Relaxed point defects in Cd5S12Li12Hg (C2)

Each is one defect in a periodic cell, named by the atoms that it adds and removes. Nearby atoms may have rearranged, and its site needn't be the most stable one. Unless it was free, the lattice is the bulk crystal's, which may come from another functional.

Li in place of one Hg atom (Cd40Hg7Li97S96, charge -1), relaxed in r2SCAN+rVV10:
240
Lattice="0 -11.5415 0 11.4465 -5.7708 0.1035 -0.2532 0 35.2342" pbc="T T T"
Cd 5.724 -11.542 0.05
Cd 2.861 -8.658 0.026
Cd 2.862 -2.885 0.026
Cd 0 -0.001 0.001
Cd 8.585 -14.427 0.078
Cd 11.445 -11.542 0.104
Cd 8.585 -8.655 0.078
Cd 5.723 -5.771 0.05
S 4.28 -12.984 1.544
S 1.416 -10.099 1.52
S 4.277 -7.213 1.542
S 1.418 -4.328 1.518
S 10.002 -12.986 1.598
S 7.141 -10.1 1.568
S 10.002 -7.212 1.597
S 7.14 -4.328 1.569
Cd 2.835 -11.542 3.044
Cd 2.833 -5.771 3.045
Cd 11.42 -14.426 3.122
Cd 8.559 -11.541 3.097
Cd 5.696 -8.656 3.068
Cd 11.419 -8.656 3.122
Cd 8.557 -5.769 3.097
Cd 5.696 -2.885 3.069
S 1.388 -7.214 4.535
S 1.393 -1.443 4.533
S 9.976 -15.868 4.61
S 7.115 -12.986 4.583
S 4.251 -10.099 4.558
S 9.978 -10.101 4.612
S 7.115 -7.214 4.585
S 4.253 -4.327 4.558
Cd 8.535 -14.422 6.113
Cd 5.672 -11.541 6.084
Cd 11.395 -11.54 6.144
Cd 2.807 -8.656 6.06
Cd 8.536 -8.654 6.112
Cd 5.672 -5.768 6.084
Cd 11.394 -5.77 6.137
Cd 2.807 -2.888 6.061
S 4.23 -12.988 7.64
S 1.366 -10.101 7.619
S 4.229 -7.214 7.642
S 1.367 -4.33 7.624
S 9.955 -12.986 7.7
S 7.096 -10.105 7.667
S 9.957 -7.218 7.696
S 7.094 -4.332 7.667
Li 2.789 -11.546 8.909
Li 5.653 -8.66 8.927
Li 2.789 -5.773 8.917
Li 5.652 -2.888 8.935
Li 11.375 -14.428 8.997
Li 8.515 -11.542 8.97
Li 11.374 -8.659 8.999
Li 8.516 -5.774 8.964
Li 8.512 -14.434 9.132
Li 5.652 -11.55 9.097
Li 2.787 -8.658 9.078
Li 8.516 -8.662 9.132
Li 5.651 -5.775 9.098
Li 2.789 -2.887 9.081
Li 11.373 -11.544 9.174
Li 11.372 -5.775 9.159
S 7.074 -12.987 10.422
S 4.211 -10.109 10.386
S 1.348 -7.216 10.375
S 7.082 -7.213 10.415
S 4.215 -4.325 10.395
S 1.345 -1.448 10.378
S 9.934 -15.873 10.452
S 9.935 -10.097 10.46
Li 2.767 -11.549 11.798
Li 2.777 -8.659 11.832
Li 5.641 -8.667 11.798
Li 2.776 -5.773 11.805
Li 5.647 -5.765 11.844
Li 2.763 -2.896 11.848
Li 5.635 -2.888 11.826
Li 11.356 -17.308 11.922
Li 8.501 -14.42 11.893
Li 11.354 -14.431 11.886
Li 5.629 -11.544 11.852
Li 8.501 -11.549 11.854
Li 11.357 -8.666 11.896
Li 8.498 -8.646 11.9
Li 8.497 -5.773 11.866
Li 11.358 -11.541 11.961
S 4.189 -12.993 13.212
S 1.34 -10.095 13.184
S 7.062 -10.106 13.225
S 4.225 -7.221 13.158
S 1.334 -4.348 13.207
S 7.074 -4.32 13.243
S 9.927 -12.987 13.274
S 9.919 -7.195 13.29
Li -0.035 -11.554 14.626
Li 5.676 -11.588 14.636
Li 2.825 -11.478 14.628
Li 0.033 -8.555 14.622
Li 5.682 -8.603 14.616
Li 5.666 -5.82 14.623
Li 2.807 -2.971 14.648
Li -0.038 -2.848 14.604
Li 5.658 -14.411 14.658
Li 8.567 -14.445 14.693
Li 8.555 -11.495 14.677
Li 8.533 -8.702 14.724
Li 2.823 -8.619 14.652
Li 2.798 -5.859 14.655
Li 8.559 -5.683 14.746
Li 0.003 -5.858 14.792
S 7.115 -12.99 15.916
S 4.314 -10.083 15.881
S 10.008 -10.092 15.949
S 7.142 -7.194 15.896
S 4.266 -4.384 15.892
S 1.425 -1.436 15.87
S 10.06 -15.781 16.024
S 1.446 -7.266 16.024
Hg 2.601 -4.599 17.546
Hg 2.687 -9.878 17.555
Hg -0.126 -1.482 17.618
Li 11.314 -13.886 17.711
Hg 5.552 -12.97 17.659
Hg 5.642 -7.199 17.678
Hg 8.509 -15.641 17.786
Hg 8.589 -10.361 17.788
S 9.747 -13.042 19.31
S 1.136 -10.019 19.315
S 4.052 -12.968 19.442
S 6.927 -10.157 19.445
S 4.078 -7.222 19.42
S 1.185 -4.325 19.387
S 9.768 -7.211 19.467
S 6.879 -4.314 19.457
Li 11.19 -11.633 20.544
Li 2.635 -11.459 20.593
Li 2.626 -8.678 20.644
Li 2.66 -2.935 20.612
Li 5.512 -14.377 20.722
Li 8.37 -14.393 20.687
Li 11.162 -14.331 20.71
Li 5.527 -11.593 20.715
Li 8.396 -11.634 20.68
Li 8.386 -8.745 20.69
Li 5.535 -8.641 20.679
Li 11.232 -8.622 20.733
Li 5.517 -5.819 20.701
Li 11.228 -5.788 20.713
Li 2.638 -5.727 20.66
Li 8.368 -5.71 20.709
S 1.275 -1.429 22.048
S 4.12 -10.093 22.094
S 9.858 -10.122 22.131
S 1.266 -7.22 22.062
S 7.004 -7.225 22.125
S 4.131 -4.338 22.113
S 9.853 -15.868 22.153
S 6.968 -12.994 22.179
Li -0.163 -11.54 23.415
Li 2.692 -8.652 23.443
Li -0.165 -5.773 23.374
Li -0.164 -2.898 23.443
Li 2.695 -2.878 23.437
Li 8.416 -14.432 23.505
Li 2.696 -11.546 23.473
Li 5.547 -11.537 23.493
Li 8.417 -11.547 23.533
Li -0.162 -8.663 23.451
Li 5.558 -8.66 23.512
Li 8.43 -8.669 23.489
Li 2.692 -5.781 23.485
Li 5.564 -5.776 23.484
Li 8.426 -5.781 23.54
Li 5.552 -2.899 23.54
S 4.11 -12.985 24.923
S 1.259 -10.104 24.885
S 6.979 -10.098 24.943
S 4.119 -7.218 24.915
S 1.258 -4.329 24.877
S 9.844 -12.989 24.962
S 9.848 -7.221 24.959
S 6.982 -4.341 24.952
Li 5.542 -11.547 26.24
Li 2.681 -8.664 26.205
Li -0.18 -5.776 26.163
Li 5.541 -5.78 26.241
Li 2.677 -2.893 26.206
Li -0.18 -0.006 26.178
Li 8.407 -14.431 26.26
Li -0.182 -8.659 26.339
Li 8.405 -8.66 26.257
Li -0.181 -2.89 26.338
Li 2.677 -11.546 26.374
Li 8.405 -11.546 26.42
Li 5.542 -8.66 26.401
Li 2.678 -5.773 26.367
Li 8.405 -5.777 26.429
Li 5.54 -2.89 26.41
S 1.239 -7.217 27.637
S 1.235 -1.45 27.642
S 9.828 -15.873 27.718
S 6.964 -12.987 27.695
S 4.099 -10.103 27.669
S 9.826 -10.102 27.714
S 6.963 -7.219 27.697
S 4.096 -4.335 27.669
Cd -0.201 -11.542 29.2
Cd 2.658 -8.653 29.225
Cd -0.2 -5.77 29.195
Cd 2.657 -2.885 29.227
Cd 8.387 -14.427 29.277
Cd 5.522 -11.54 29.253
Cd 8.388 -8.659 29.278
Cd 5.522 -5.771 29.253
S 1.218 -10.1 30.727
S 1.214 -4.331 30.727
S 4.076 -12.985 30.753
S 9.804 -12.983 30.802
S 6.942 -10.1 30.781
S 4.078 -7.215 30.755
S 9.802 -7.216 30.806
S 6.941 -4.33 30.778
Cd 2.634 -11.542 32.244
Cd -0.226 -8.656 32.216
Cd 2.633 -5.771 32.243
Cd -0.227 -2.886 32.216
Cd 5.497 -14.427 32.268
Cd 8.361 -11.542 32.294
Cd 5.497 -8.656 32.267
Cd 8.36 -5.772 32.295
S 1.191 -7.214 33.743
S 1.188 -1.444 33.742
S 9.777 -15.871 33.821
S 6.915 -12.984 33.792
S 4.054 -10.098 33.766
S 9.776 -10.098 33.819
S 6.914 -7.215 33.792
S 4.051 -4.329 33.766

Li in place of one Cd atom (Cd39Hg8Li97S96, charge -1), relaxed in r2SCAN+rVV10:
240
Lattice="0 -11.5415 0 11.4465 -5.7708 0.1035 -0.2532 0 35.2342" pbc="T T T"
Cd 8.63 -14.392 0.139
Cd 0.032 -11.498 0.062
Cd 5.727 -11.542 0.071
Cd 2.814 -8.692 0.087
Cd 8.589 -8.659 0.105
Cd 5.725 -5.769 0.077
Cd 2.859 -2.883 0.054
Cd 11.415 -11.581 0.165
S 4.273 -7.214 1.543
S 1.417 -4.329 1.518
S 4.266 -12.967 1.556
S 7.152 -10.11 1.582
S 1.345 -10.024 1.58
S 9.998 -7.209 1.598
S 7.146 -4.325 1.568
S 10.078 -13.056 1.658
Cd 2.78 -11.481 3.002
Li 11.419 -14.428 3.103
Cd 8.613 -11.596 3.053
Cd 5.692 -8.659 3.055
Cd 11.418 -8.655 3.11
Cd 2.775 -5.825 3.063
Cd 8.612 -5.71 3.117
Cd 5.697 -2.884 3.054
S 10.059 -15.79 4.539
S 1.306 -7.291 4.459
S 4.24 -4.34 4.537
S 1.39 -1.431 4.527
S 7.118 -12.986 4.581
S 4.242 -10.092 4.556
S 9.97 -10.101 4.604
S 7.123 -7.2 4.559
Cd 8.579 -14.464 6.048
Cd 5.666 -11.535 6.049
Cd 2.757 -8.615 5.994
Cd -0.019 -5.81 5.967
Cd 2.805 -2.886 6.023
Cd 11.357 -17.266 6.071
Cd 8.532 -8.651 6.076
Cd 5.669 -5.768 6.05
S 4.229 -12.988 7.64
S 1.368 -10.102 7.612
S 4.224 -7.214 7.633
S 1.363 -4.331 7.61
S 9.946 -12.98 7.692
S 7.086 -10.095 7.667
S 9.951 -7.209 7.687
S 7.089 -4.327 7.661
Li 11.37 -14.427 8.934
Li 2.785 -11.542 8.861
Li 8.509 -11.539 8.915
Li 5.642 -8.654 8.89
Li 11.37 -8.655 8.937
Li 2.785 -5.771 8.863
Li 8.508 -5.769 8.915
Li 5.65 -2.886 8.892
Li 2.781 -8.663 9.015
Li 5.645 -5.772 9.05
Li 2.782 -2.89 9.027
Li 8.51 -14.422 9.069
Li 5.646 -11.542 9.054
Li 11.365 -11.544 9.095
Li 8.509 -8.652 9.078
Li 11.374 -5.768 9.094
S 9.927 -15.87 10.445
S 7.066 -12.983 10.422
S 4.206 -10.099 10.395
S 9.928 -10.097 10.447
S 1.344 -7.212 10.367
S 7.065 -7.213 10.422
S 4.206 -4.327 10.396
S 1.344 -1.443 10.368
Li 2.765 -11.544 11.748
Li 2.765 -5.774 11.749
Li 8.489 -14.423 11.835
Li 11.35 -14.429 11.822
Li 5.627 -11.537 11.813
Li 8.489 -11.544 11.801
Li 2.765 -8.651 11.782
Li 5.626 -8.659 11.776
Li 8.488 -8.651 11.838
Li 11.35 -8.658 11.826
Li 5.627 -5.766 11.812
Li 8.488 -5.773 11.801
Li 2.765 -2.881 11.786
Li 5.627 -2.887 11.777
Li 11.351 -11.537 11.86
Li 11.349 -5.766 11.86
S 4.192 -12.983 13.21
S 1.33 -10.098 13.181
S 7.054 -10.098 13.236
S 4.192 -7.213 13.209
S 1.331 -4.327 13.184
S 7.054 -4.327 13.235
S 9.916 -12.983 13.259
S 9.915 -7.212 13.261
Li 8.542 -14.474 14.646
Li 5.681 -14.376 14.613
Li 5.681 -11.589 14.623
Li 2.819 -11.491 14.586
Li 8.543 -11.491 14.638
Li 2.818 -8.703 14.594
Li 8.542 -8.703 14.648
Li -0.042 -8.606 14.558
Li 5.681 -8.605 14.613
Li -0.043 -5.818 14.569
Li 5.681 -5.818 14.622
Li 2.819 -5.721 14.587
Li 8.543 -5.72 14.638
Li 2.818 -2.932 14.597
Li -0.042 -2.835 14.56
Li -0.043 -0.046 14.568
S 7.153 -12.983 15.925
S 4.29 -10.097 15.898
S 1.428 -7.212 15.872
S 7.153 -7.212 15.925
S 4.29 -4.327 15.899
S 1.428 -1.44 15.873
S 10.014 -15.867 15.95
S 10.014 -10.097 15.951
Hg 2.729 -10.102 17.636
Hg 2.73 -4.332 17.636
Hg 5.593 -12.988 17.662
Hg 11.314 -12.988 17.713
Hg 8.454 -10.103 17.688
Hg 5.593 -7.217 17.662
Hg 11.314 -7.217 17.713
Hg 8.453 -4.331 17.688
S 4.045 -12.985 19.416
S 1.182 -10.099 19.39
S 6.906 -10.1 19.442
S 4.045 -7.215 19.416
S 1.182 -4.329 19.39
S 6.906 -4.329 19.442
S 9.767 -12.986 19.468
S 9.767 -7.215 19.468
Li 8.376 -14.475 20.731
Li 5.515 -14.38 20.714
Li 5.515 -11.589 20.705
Li 2.653 -11.495 20.688
Li 8.376 -11.495 20.74
Li 2.653 -8.704 20.679
Li 8.376 -8.705 20.731
Li 5.515 -8.609 20.715
Li 5.515 -5.818 20.705
Li 2.653 -5.724 20.688
Li 8.376 -5.724 20.74
Li 2.653 -2.933 20.679
Li 11.238 -14.38 20.766
Li 11.238 -11.589 20.756
Li 11.238 -8.609 20.766
Li 11.238 -5.818 20.756
S 7.002 -12.986 22.131
S 4.14 -10.1 22.105
S 1.279 -7.215 22.079
S 7.002 -7.215 22.131
S 4.14 -4.329 22.105
S 1.279 -1.444 22.079
S 9.863 -15.871 22.157
S 9.863 -10.1 22.157
Li 8.429 -14.424 23.54
Li -0.156 -11.539 23.462
Li 2.705 -11.546 23.525
Li 5.567 -11.539 23.513
Li -0.156 -8.66 23.5
Li 2.705 -8.654 23.487
Li 8.429 -8.653 23.539
Li -0.156 -5.768 23.462
Li 2.705 -5.775 23.525
Li 5.567 -5.768 23.513
Li -0.156 -2.889 23.499
Li 2.705 -2.883 23.487
Li 5.567 -14.431 23.552
Li 8.428 -11.546 23.578
Li 5.567 -8.66 23.551
Li 8.428 -5.775 23.577
S 4.127 -12.985 24.917
S 1.265 -10.1 24.891
S 6.989 -10.1 24.943
S 4.127 -7.214 24.917
S 1.265 -4.329 24.891
S 6.989 -4.329 24.943
S 9.85 -12.985 24.969
S 9.85 -7.214 24.969
Li -0.176 -11.543 26.223
Li 2.686 -8.658 26.248
Li -0.175 -5.773 26.223
Li 2.686 -2.887 26.247
Li 8.41 -14.429 26.301
Li 5.549 -11.544 26.274
Li 8.409 -8.658 26.3
Li 5.548 -5.773 26.273
Li 5.548 -14.428 26.435
Li 2.685 -11.543 26.408
Li -0.177 -8.657 26.383
Li 5.547 -8.657 26.434
Li 2.685 -5.772 26.408
Li -0.176 -2.886 26.382
Li 8.408 -11.543 26.461
Li 8.409 -5.771 26.461
S 1.244 -7.215 27.643
S 1.244 -1.444 27.643
S 9.83 -15.871 27.722
S 6.968 -12.986 27.696
S 4.105 -10.099 27.669
S 9.829 -10.1 27.721
S 6.967 -7.215 27.694
S 4.105 -4.329 27.668
Cd -0.196 -11.539 29.236
Cd -0.199 -5.772 29.235
Cd 8.389 -14.425 29.313
Cd 5.525 -11.542 29.283
Cd 2.66 -8.656 29.26
Cd 8.388 -8.653 29.31
Cd 5.526 -5.769 29.283
Cd 2.664 -2.884 29.257
S 1.215 -10.095 30.74
S 1.221 -4.324 30.739
S 4.08 -12.986 30.764
S 9.805 -12.988 30.822
S 6.947 -10.1 30.788
S 4.076 -7.209 30.76
S 9.804 -7.213 30.817
S 6.949 -4.33 30.79
Cd 5.506 -14.426 32.305
Cd 2.633 -11.541 32.283
Cd 8.362 -11.542 32.338
Cd -0.224 -8.656 32.269
Cd 5.495 -8.654 32.304
Cd 2.629 -5.773 32.287
Cd 8.368 -5.765 32.337
Cd -0.226 -2.885 32.259
S 9.775 -15.868 33.834
S 6.926 -12.993 33.808
S 4.043 -10.092 33.786
S 9.785 -10.106 33.838
S 1.192 -7.21 33.76
S 6.919 -7.214 33.802
S 4.053 -4.321 33.774
S 1.185 -1.435 33.76

Hg in place of one S atom (Cd40Hg9Li96S95, charge +2), loosely relaxed in r2SCAN+rVV10:
240
Lattice="0 -11.5415 0 11.4465 -5.7708 0.1035 -0.2532 0 35.2342" pbc="T T T"
S 4.27 -12.978 1.507
Hg 1.42 -10.095 1.511
S 1.419 -4.332 1.512
S 10.011 -12.993 1.563
S 7.146 -10.102 1.566
S 4.272 -7.226 1.567
S 10.005 -7.214 1.62
S 7.135 -4.33 1.562
Cd 2.839 -5.736 3.038
Cd 8.545 -11.524 3.091
Cd 5.74 -8.663 3.063
Cd 11.413 -8.703 3.118
Cd 8.507 -5.773 3.093
Cd 5.706 -2.905 3.061
Cd 11.12 -14.129 3.442
Cd 3.125 -11.847 3.361
S 1.442 -7.201 4.549
S 9.951 -15.916 4.631
S 7.114 -12.986 4.563
S 4.278 -10.054 4.575
S 9.97 -10.112 4.607
S 7.107 -7.221 4.587
S 4.251 -4.32 4.551
S 1.334 -1.466 4.557
Cd 5.714 -11.539 6.133
Cd 2.806 -8.67 6.132
Cd 8.533 -8.654 6.135
Cd 5.664 -5.772 6.108
Cd 2.805 -2.917 6.111
Cd 11.396 -17.304 6.212
Cd 8.488 -14.43 6.16
Cd 11.394 -11.513 6.189
S 4.221 -12.974 7.628
S 1.362 -10.098 7.636
S 4.223 -7.21 7.648
S 1.36 -4.328 7.641
S 9.95 -12.994 7.681
S 7.096 -10.093 7.676
S 9.946 -7.217 7.7
S 7.073 -4.336 7.677
Li 2.786 -11.541 8.936
Li 2.782 -5.771 8.938
Li 11.362 -14.426 9.014
Li 8.51 -11.546 8.977
Li 5.646 -8.653 8.954
Li 11.364 -8.654 9.017
Li 8.502 -5.773 8.982
Li 5.636 -2.881 8.951
Li 5.644 -11.536 9.129
Li 2.785 -8.649 9.116
Li 5.639 -5.772 9.129
Li 2.783 -2.878 9.109
Li 8.5 -14.433 9.156
Li 11.361 -11.548 9.188
Li 8.505 -8.657 9.156
Li 11.359 -5.777 9.195
S 9.923 -15.869 10.444
S 7.063 -12.984 10.412
S 4.203 -10.097 10.392
S 9.925 -10.1 10.444
S 1.338 -7.213 10.369
S 7.063 -7.213 10.417
S 4.201 -4.325 10.392
S 1.342 -1.44 10.369
Li 2.761 -11.542 11.805
Li 2.759 -8.651 11.848
Li 5.623 -8.657 11.827
Li 2.76 -5.771 11.804
Li 2.76 -2.879 11.846
Li 5.622 -2.887 11.826
Li 8.482 -14.421 11.895
Li 11.343 -14.429 11.883
Li 5.622 -11.536 11.868
Li 8.482 -11.544 11.852
Li 11.344 -11.535 11.924
Li 8.483 -8.651 11.894
Li 11.345 -8.659 11.882
Li 5.622 -5.765 11.868
Li 8.482 -5.773 11.854
Li 11.345 -5.764 11.926
S 4.189 -12.982 13.207
S 1.327 -10.097 13.183
S 7.05 -10.097 13.232
S 4.188 -7.211 13.207
S 1.327 -4.326 13.183
S 7.05 -4.326 13.232
S 9.91 -12.982 13.259
S 9.911 -7.212 13.258
Li 5.678 -14.378 14.648
Li 2.816 -11.492 14.624
Li 2.816 -8.699 14.636
Li -0.046 -8.606 14.598
Li 5.678 -8.607 14.647
Li -0.047 -5.814 14.609
Li 2.816 -5.721 14.623
Li 2.816 -2.929 14.635
Li -0.046 -2.836 14.597
Li -0.046 -0.044 14.61
Li 8.539 -14.471 14.685
Li 5.678 -11.586 14.659
Li 8.539 -11.491 14.673
Li 8.539 -8.7 14.684
Li 5.677 -5.815 14.658
Li 8.539 -5.721 14.673
S 7.151 -12.981 15.924
S 4.29 -10.096 15.899
S 1.427 -7.21 15.874
S 7.151 -7.211 15.924
S 4.29 -4.326 15.899
S 1.427 -1.44 15.874
S 10.011 -15.866 15.951
S 10.011 -10.096 15.951
Hg -0.122 -7.217 17.626
Hg -0.122 -1.447 17.626
Hg 5.602 -12.987 17.677
Hg 2.74 -10.102 17.652
Hg 8.463 -10.102 17.703
Hg 5.602 -7.217 17.676
Hg 2.74 -4.331 17.651
Hg 8.463 -4.331 17.703
S 4.042 -12.984 19.41
S 1.179 -10.098 19.385
S 6.903 -10.099 19.437
S 4.042 -7.214 19.41
S 1.179 -4.328 19.384
S 6.903 -4.328 19.437
S 9.764 -12.985 19.463
S 9.763 -7.214 19.463
Li 8.376 -14.475 20.717
Li 5.515 -14.379 20.701
Li 5.515 -11.589 20.691
Li 11.238 -11.589 20.742
Li 2.653 -11.493 20.675
Li 8.376 -11.493 20.728
Li 2.653 -8.704 20.664
Li 8.376 -8.704 20.716
Li 5.515 -8.608 20.701
Li 5.515 -5.819 20.69
Li 11.237 -5.818 20.742
Li 2.653 -5.723 20.674
Li 8.376 -5.722 20.728
Li 2.653 -2.933 20.664
Li 11.238 -14.378 20.753
Li 11.238 -8.607 20.752
S 7.004 -12.985 22.129
S 4.143 -10.1 22.103
S 1.281 -7.214 22.076
S 7.004 -7.214 22.129
S 4.143 -4.329 22.102
S 1.281 -1.443 22.076
S 9.866 -15.87 22.155
S 9.866 -10.099 22.154
Li -0.152 -11.537 23.427
Li -0.152 -5.767 23.426
Li 5.571 -14.431 23.522
Li 8.434 -14.423 23.505
Li 2.709 -11.545 23.496
Li 5.571 -11.538 23.479
Li 8.432 -11.545 23.548
Li -0.152 -8.659 23.47
Li 2.71 -8.652 23.452
Li 5.571 -8.66 23.522
Li 8.433 -8.652 23.505
Li 2.71 -5.775 23.495
Li 5.572 -5.767 23.479
Li 8.432 -5.774 23.548
Li -0.153 -2.888 23.469
Li 2.71 -2.881 23.451
S 4.129 -12.985 24.919
S 1.268 -10.099 24.892
S 6.992 -10.098 24.944
S 4.131 -7.215 24.919
S 1.268 -4.328 24.889
S 6.992 -4.328 24.944
S 9.854 -12.983 24.97
S 9.852 -7.212 24.97
Li 8.412 -14.427 26.244
Li -0.173 -11.541 26.164
Li 5.553 -11.544 26.218
Li 2.692 -8.66 26.19
Li 8.412 -8.656 26.245
Li -0.171 -5.77 26.164
Li 5.553 -5.773 26.22
Li 2.689 -2.888 26.189
Li -0.173 -8.657 26.339
Li -0.173 -2.885 26.334
Li 5.55 -14.429 26.391
Li 2.688 -11.542 26.365
Li 8.412 -11.54 26.417
Li 5.553 -8.657 26.393
Li 2.688 -5.772 26.361
Li 8.409 -5.77 26.418
S 1.248 -7.215 27.635
S 1.244 -1.443 27.635
S 9.828 -15.868 27.717
S 6.97 -12.985 27.686
S 4.112 -10.102 27.665
S 9.832 -10.094 27.714
S 6.97 -7.214 27.697
S 4.108 -4.332 27.662
Cd 8.38 -14.423 29.247
Cd 5.532 -11.545 29.221
Cd 2.675 -8.647 29.187
Cd -0.208 -5.782 29.16
Cd 5.519 -5.775 29.223
Cd 2.673 -2.875 29.185
Cd -0.21 -0.01 29.163
Cd 8.399 -8.647 29.25
S 4.088 -12.99 30.745
S 1.219 -10.098 30.698
S 1.218 -4.324 30.686
S 9.794 -12.983 30.8
S 6.971 -10.115 30.763
S 4.082 -7.225 30.761
S 9.802 -7.201 30.819
S 6.926 -4.315 30.764
Cd 2.635 -11.534 32.148
Cd -0.226 -8.67 32.122
Cd 5.547 -8.665 32.206
Cd 8.321 -5.758 32.236
Cd 2.631 -5.74 32.178
Cd -0.223 -2.912 32.152
Cd 5.493 -2.887 32.249
Cd 8.366 -11.545 32.276
S 4.081 -10.152 33.733
S 1.132 -7.192 33.704
S 1.246 -1.463 33.704
S 9.759 -15.828 33.792
S 6.916 -12.988 33.788
S 9.783 -10.085 33.821
S 6.922 -7.212 33.799
S 4.051 -4.344 33.77
Cd 2.916 -8.351 34.916
Cd 10.896 -6.082 34.993
Cd -0.253 -5.733 35.221
Cd 2.611 -2.931 35.243
Cd 8.287 -14.431 35.299
Cd 5.519 -11.543 35.272
Cd 8.317 -8.674 35.297
Cd 5.485 -5.756 35.274
